Relaxed point defects in LuRhO3 (Pnma)

Each is one defect in a periodic cell, named by the atoms that it adds and removes. Nearby atoms may have rearranged, and its site needn't be the most stable one. Unless it was free, the lattice is the bulk crystal's, which may come from another functional.

One interstitial He atom (HeLu4O12Rh4), relaxed in r2SCAN with the lattice free:
21
Lattice="0.0701 -0.1327 5.2786 5.6548 -0.0928 0.0768 -0.1247 7.6535 -0.1951" pbc="T T T"
O 0.24 5.753 0.561
O 1.734 3.357 0.778
O 1.704 0.54 0.986
O 4.37 0.679 1.412
O 4.617 3.376 1.645
O 3.158 5.624 1.788
Lu 0.433 2.005 2.286
Rh 2.755 7.531 2.412
He -0.075 7.575 2.373
Rh 2.818 3.704 2.51
Lu 5.205 5.404 2.732
O 2.477 1.784 3.232
O 1.018 4.033 3.376
O 1.265 6.73 3.608
O 3.931 6.868 4.033
O 3.9 4.05 4.243
O 5.396 1.656 4.458
Lu 2.43 5.514 5.041
Rh -0.037 7.511 5.013
Rh 0.025 3.684 5.111
Lu 3.276 1.762 5.256

One interstitial Co atom (CoLu16O48Rh16, net moment 3 μB), relaxed in r2SCAN with the lattice free:
81
Lattice="-0.027 0.1164 10.4477 5.7742 7.5461 -5.1537 -5.6907 7.504 -5.1243" pbc="T T T"
Lu -0.399 13.238 -7.566
O 0.998 11.65 -6.927
O -1.636 11.876 -6.117
O -0.269 9.403 -5.796
Rh 0.046 11.288 -5.094
Lu 3.374 9.479 -4.959
Lu -2.297 9.304 -4.913
O 1.903 7.919 -4.286
O 0.279 13.198 -4.335
O -3.972 8.08 -4.091
O 1.686 10.668 -3.997
O 4.724 8.061 -3.459
O -1.007 7.901 -3.408
O -1.027 10.745 -3.41
O 3.274 5.686 -3.34
O -2.504 5.621 -3.248
Lu 0.523 9.318 -2.627
Lu -0.345 5.655 -2.525
Rh -2.818 7.466 -2.483
Rh 2.934 7.56 -2.54
Rh -2.766 11.287 -2.462
Rh 2.911 11.326 -2.476
Lu -0.416 13.184 -2.27
O -3.139 9.384 -1.757
O 2.6 9.432 -1.785
O 1.327 4.42 -1.691
O -4.609 7.003 -1.559
O 1.155 7.124 -1.57
O 1.18 11.889 -1.537
O -0.392 1.752 -0.807
O -1.555 6.778 -0.83
O 3.935 7.162 -0.8
O -2.419 3.987 -0.677
O -1.767 11.751 -0.733
O -0.314 9.486 -0.647
Co 0.606 3.265 -0.42
Lu 2.463 5.646 -0.081
Lu -3.502 5.768 -0.005
Rh 5.722 7.612 0.058
Rh 0.072 11.354 0.102
Rh -0.952 4.913 0.234
Rh 0.127 7.663 0.175
Lu 3.391 9.557 0.233
Rh 0.057 15.113 0.159
Lu -2.332 9.504 0.291
O 1.97 3.356 0.917
O 1.961 11.07 0.876
O 0.407 13.23 0.885
O 0.57 5.919 1.041
O -3.879 7.994 0.978
O 1.768 8.336 1.118
O -1.113 3.357 1.617
O 4.608 8.184 1.679
O -1.058 10.795 1.708
O -1.02 8.066 1.87
O -2.558 5.729 2.025
O 3.249 5.705 1.968
Lu 0.494 2.024 2.458
Lu 0.485 9.561 2.621
Rh -2.851 7.617 2.749
Rh 2.897 7.632 2.681
Rh -2.762 11.418 2.686
Rh 2.827 11.401 2.721
Lu -0.454 5.81 2.955
O 2.555 9.485 3.43
O 1.075 4.249 3.531
O -3.183 9.542 3.487
O -4.667 7.14 3.588
O 1.163 7.119 3.668
O -1.712 4.351 4.31
O 4.061 7.024 4.284
O -0.314 1.952 4.502
O -1.806 7.189 4.476
Lu -3.332 5.651 5.141
Lu 2.458 5.748 5.084
Rh 0.034 3.822 5.263
Rh 0.056 7.625 5.316
O 0.405 5.715 5.923
O 1.764 3.297 6.216
O -0.996 3.488 7.075
Lu 0.473 1.866 7.605
